Relaxed structures from a DFT study of SiH2Cl adsorbed on Ni/Si-terminated NiSi(010) (axes b < a < c)

They can include metastable forms and reference structures, such as a clean host or a free molecule. Learned potentials proposed many of the starting structures, and made any amorphous part.

A slab (ClH2Ni40Si41), relaxed in rev-vdW-DF2 with the first 32 atoms held:
84
Lattice="11.2008 0 0 -5.6004 10.3126 0 0 0 22.5" pbc="T T F"
Ni 1.742 0.04 6
Ni 7.342 0.04 6
Si -0.473 0.931 6
Si 5.128 0.931 6
Ni 1.058 2.618 6
Ni 6.659 2.618 6
Si 3.273 3.509 6
Si 8.873 3.509 6
Ni 1.742 5.196 6
Ni 7.343 5.196 6
Si -0.473 6.087 6
Si 5.128 6.087 6
Ni 1.058 7.774 6
Ni 6.659 7.774 6
Si -2.328 8.666 6
Si 3.273 8.666 6
Si 2.328 1.647 7.682
Si 7.928 1.647 7.682
Ni -1.058 2.538 7.682
Ni 4.542 2.538 7.682
Si 0.473 4.225 7.682
Si 6.073 4.225 7.682
Ni -1.742 5.117 7.682
Ni 3.858 5.117 7.682
Si -3.273 6.803 7.682
Si 2.328 6.803 7.682
Ni -1.058 7.695 7.682
Ni 4.542 7.695 7.682
Si 0.473 9.382 7.682
Si 6.073 9.382 7.682
Ni -1.742 10.273 7.682
Ni 3.858 10.273 7.682
Ni 1.745 0.047 9.349
Ni 7.355 0.042 9.345
Si -0.456 0.933 9.331
Si 5.132 0.938 9.345
Ni 6.643 2.635 9.348
Si 8.85 3.54 9.34
Si -0.446 6.096 9.342
Ni 6.65 7.78 9.338
Si -2.346 8.676 9.333
Ni 1.059 2.631 9.374
Si 3.261 3.508 9.352
Ni 1.754 5.209 9.359
Ni 7.325 5.223 9.413
Si 5.122 6.096 9.352
Ni 1.083 7.789 9.387
Si 3.281 8.645 9.362
Si 7.95 1.64 10.997
Ni 4.497 2.513 11.041
Ni -1.081 2.558 10.973
Si 0.443 4.246 11.029
Si 6.021 4.193 11.044
Ni 3.868 5.11 11.035
Ni -1.709 5.164 11.035
Ni -1.046 7.732 10.978
Si 6.052 9.342 11.003
Si 0.469 9.414 11.026
Ni -1.741 10.273 11.023
Ni 3.873 10.264 10.979
Si 2.278 1.567 11.076
Si 2.376 6.817 11.076
Si -3.247 6.884 11.056
Ni 4.538 7.657 11.089
Ni 7.353 0.103 12.55
Ni 0.975 2.622 12.546
Ni 6.68 2.636 12.547
Ni 7.364 5.236 12.468
Si 3.078 3.467 12.563
Si 8.794 3.496 12.624
Ni 1.699 5.247 12.567
Ni 1.14 7.888 12.575
Si 5.214 0.902 12.678
Si 10.673 0.944 12.678
Si 5.25 6.038 12.705
Si -0.378 6.18 12.653
Si -2.316 8.668 12.69
Ni -3.978 10.291 12.653
Ni 6.704 7.81 12.764
Si 3.349 8.8 12.817
Si 5.402 9.212 14.062
H 6.288 7.731 14.277
Cl 4.318 5.715 14.6
H 5.442 9.519 15.53

A slab (ClH2Ni40Si41), relaxed in rev-vdW-DF2 with the first 32 atoms held:
84
Lattice="11.2008 0 0 -5.6004 10.3126 0 0 0 22.5" pbc="T T F"
Ni 1.742 0.04 6
Ni 7.342 0.04 6
Si -0.473 0.931 6
Si 5.128 0.931 6
Ni 1.058 2.618 6
Ni 6.659 2.618 6
Si 3.273 3.509 6
Si 8.873 3.509 6
Ni 1.742 5.196 6
Ni 7.343 5.196 6
Si -0.473 6.087 6
Si 5.128 6.087 6
Ni 1.058 7.774 6
Ni 6.659 7.774 6
Si -2.328 8.666 6
Si 3.273 8.666 6
Si 2.328 1.647 7.682
Si 7.928 1.647 7.682
Ni -1.058 2.538 7.682
Ni 4.542 2.538 7.682
Si 0.473 4.225 7.682
Si 6.073 4.225 7.682
Ni -1.742 5.117 7.682
Ni 3.858 5.117 7.682
Si -3.273 6.803 7.682
Si 2.328 6.803 7.682
Ni -1.058 7.695 7.682
Ni 4.542 7.695 7.682
Si 0.473 9.382 7.682
Si 6.073 9.382 7.682
Ni -1.742 10.273 7.682
Ni 3.858 10.273 7.682
Ni 1.741 0.058 9.347
Si 5.121 0.942 9.343
Ni 6.647 2.623 9.333
Si 8.845 3.525 9.331
Si -0.44 6.088 9.336
Ni 6.647 7.779 9.345
Si -2.357 8.685 9.326
Ni 7.353 0.045 9.358
Si -0.471 0.916 9.357
Ni 1.05 2.626 9.356
Si 3.259 3.52 9.352
Ni 1.756 5.212 9.376
Ni 7.327 5.217 9.401
Si 5.12 6.092 9.356
Ni 1.087 7.79 9.395
Si 3.283 8.668 9.362
Ni -1.053 7.717 10.934
Si 7.943 1.633 11.019
Ni -1.081 2.534 10.969
Ni 4.492 2.531 11.025
Si 0.438 4.214 11.022
Si 6.06 4.16 11.026
Ni -1.731 5.135 11.001
Si 0.436 9.434 11.016
Si 6.081 9.358 11.006
Ni -1.756 10.295 11.025
Si 2.285 1.618 11.07
Ni 3.888 5.119 11.069
Si 2.377 6.82 11.093
Si -3.247 6.867 11.054
Ni 4.542 7.681 11.056
Ni 3.892 10.251 11.081
Ni 7.391 5.207 12.5
Ni 1.012 7.855 12.524
Ni 1.696 0.004 12.638
Ni 7.289 0.117 12.577
Ni 1.006 2.644 12.582
Ni 6.681 2.633 12.574
Si 3.134 3.477 12.646
Ni 1.696 5.225 12.551
Si 5.314 6.026 12.646
Si -0.416 6.099 12.626
Si -2.283 8.644 12.647
Si 5.161 0.936 12.706
Si -0.466 0.961 12.695
Si 8.828 3.458 12.657
Ni 6.71 7.849 12.761
Si 3.143 8.717 12.758
H -4.761 9.189 13.629
H 4.345 6.294 13.97
Si 4.884 7.934 14.114
Cl 4.975 7.961 16.186

A slab (ClH2Ni40Si41), relaxed in rev-vdW-DF2 with the first 32 atoms held:
84
Lattice="11.2008 0 0 -5.6004 10.3126 0 0 0 22.5" pbc="T T F"
Ni 1.742 0.04 6
Ni 7.342 0.04 6
Si -0.473 0.931 6
Si 5.128 0.931 6
Ni 1.058 2.618 6
Ni 6.659 2.618 6
Si 3.273 3.509 6
Si 8.873 3.509 6
Ni 1.742 5.196 6
Ni 7.343 5.196 6
Si -0.473 6.087 6
Si 5.128 6.087 6
Ni 1.058 7.774 6
Ni 6.659 7.774 6
Si -2.328 8.666 6
Si 3.273 8.666 6
Si 2.328 1.647 7.682
Si 7.928 1.647 7.682
Ni -1.058 2.538 7.682
Ni 4.542 2.538 7.682
Si 0.473 4.225 7.682
Si 6.073 4.225 7.682
Ni -1.742 5.117 7.682
Ni 3.858 5.117 7.682
Si -3.273 6.803 7.682
Si 2.328 6.803 7.682
Ni -1.058 7.695 7.682
Ni 4.542 7.695 7.682
Si 0.473 9.382 7.682
Si 6.073 9.382 7.682
Ni -1.742 10.273 7.682
Ni 3.858 10.273 7.682
Ni 7.346 0.05 9.347
Si 5.156 0.932 9.346
Si 3.262 3.515 9.334
Ni 1.743 5.203 9.338
Ni 7.362 5.203 9.349
Si -0.462 6.108 9.343
Si 5.16 6.087 9.323
Si 3.253 8.676 9.331
Ni 1.732 0.052 9.392
Si -0.476 0.943 9.351
Ni 1.052 2.628 9.365
Ni 6.672 2.626 9.37
Si 8.878 3.497 9.37
Ni 1.054 7.801 9.367
Ni 6.663 7.794 9.356
Si -2.332 8.677 9.358
Si 2.37 1.666 11.027
Ni 4.545 2.553 10.995
Si 0.455 4.219 11.029
Si 6.064 4.247 11.018
Ni -1.727 5.14 11.004
Ni 3.885 5.118 10.991
Si -3.263 6.811 11.035
Si 2.328 6.763 11.007
Ni -1.071 7.717 11.044
Ni 4.531 7.679 10.961
Ni -1.705 10.287 11.021
Ni 3.856 10.254 11.011
Si 7.923 1.599 11.07
Ni -1.084 2.526 11.08
Si 0.506 9.408 11.098
Si 6.017 9.393 11.056
Ni 1.73 0.102 12.525
Ni 6.649 2.685 12.549
Ni 1.1 2.67 12.559
Si 8.781 3.544 12.629
Ni 1.747 5.211 12.569
Ni 7.319 5.254 12.575
Ni 1.059 7.764 12.555
Ni 6.638 7.813 12.561
Si 3.182 8.524 12.605
Si -2.439 8.671 12.649
Si 5.213 0.938 12.65
Si -0.417 0.961 12.73
Si 3.235 3.501 12.672
Si -0.4 6.043 12.667
Si 5.171 6.074 12.669
Ni 7.402 0.059 12.776
H 7.634 0.333 14.362
Si 9.237 0.51 14.465
H 4.017 9.632 15.284
Cl 9.235 2.15 15.787

A slab (ClH2Ni40Si41), relaxed in rev-vdW-DF2 with the first 32 atoms held:
84
Lattice="11.2008 0 0 -5.6004 10.3126 0 0 0 22.5" pbc="T T F"
Ni 1.742 0.04 6
Ni 7.342 0.04 6
Si -0.473 0.931 6
Si 5.128 0.931 6
Ni 1.058 2.618 6
Ni 6.659 2.618 6
Si 3.273 3.509 6
Si 8.873 3.509 6
Ni 1.742 5.196 6
Ni 7.343 5.196 6
Si -0.473 6.087 6
Si 5.128 6.087 6
Ni 1.058 7.774 6
Ni 6.659 7.774 6
Si -2.328 8.666 6
Si 3.273 8.666 6
Si 2.328 1.647 7.682
Si 7.928 1.647 7.682
Ni -1.058 2.538 7.682
Ni 4.542 2.538 7.682
Si 0.473 4.225 7.682
Si 6.073 4.225 7.682
Ni -1.742 5.117 7.682
Ni 3.858 5.117 7.682
Si -3.273 6.803 7.682
Si 2.328 6.803 7.682
Ni -1.058 7.695 7.682
Ni 4.542 7.695 7.682
Si 0.473 9.382 7.682
Si 6.073 9.382 7.682
Ni -1.742 10.273 7.682
Ni 3.858 10.273 7.682
Ni 7.365 0.042 9.34
Ni 1.739 0.052 9.344
Si -0.46 0.94 9.342
Si 5.148 0.942 9.337
Si 8.854 3.51 9.343
Si -0.427 6.089 9.326
Si -2.349 8.686 9.322
Ni 1.062 2.639 9.368
Ni 6.656 2.635 9.365
Si 3.27 3.527 9.354
Ni 1.759 5.208 9.356
Ni 7.325 5.206 9.385
Si 5.11 6.099 9.363
Ni 1.079 7.785 9.364
Ni 6.641 7.784 9.358
Si 3.283 8.641 9.377
Ni -1.055 7.72 10.944
Si 2.323 1.607 11.028
Si 7.951 1.636 11.028
Ni -1.065 2.545 11.007
Ni 4.523 2.54 11.018
Ni -1.715 5.129 10.958
Si -3.223 6.833 10.998
Si 0.473 9.407 11.011
Si 6.051 9.36 11.033
Ni -1.712 10.282 11.002
Ni 3.87 10.269 11.01
Si 6.039 4.235 11.07
Si 0.473 4.258 11.075
Ni 3.866 5.122 11.069
Si 2.296 6.757 11.098
Ni 4.504 7.671 11.121
Ni 7.408 5.254 12.505
Ni 1.749 0.033 12.564
Ni 7.326 0.09 12.583
Ni 1.016 2.611 12.552
Ni 6.678 2.65 12.555
Si 3.098 3.468 12.567
Si 8.811 3.493 12.636
Ni 1 7.846 12.561
Ni 6.735 7.822 12.554
Si -0.406 0.865 12.666
Si 5.195 0.924 12.664
Ni 1.644 5.243 12.737
Si -0.508 6.122 12.65
Si 5.257 6.088 12.723
Si -2.325 8.64 12.674
Si 3.163 8.682 12.674
Si 4.493 5.593 14.879
Cl 2.378 5.869 15.056
H 4.709 4.161 15.251
H 5.051 6.476 15.945
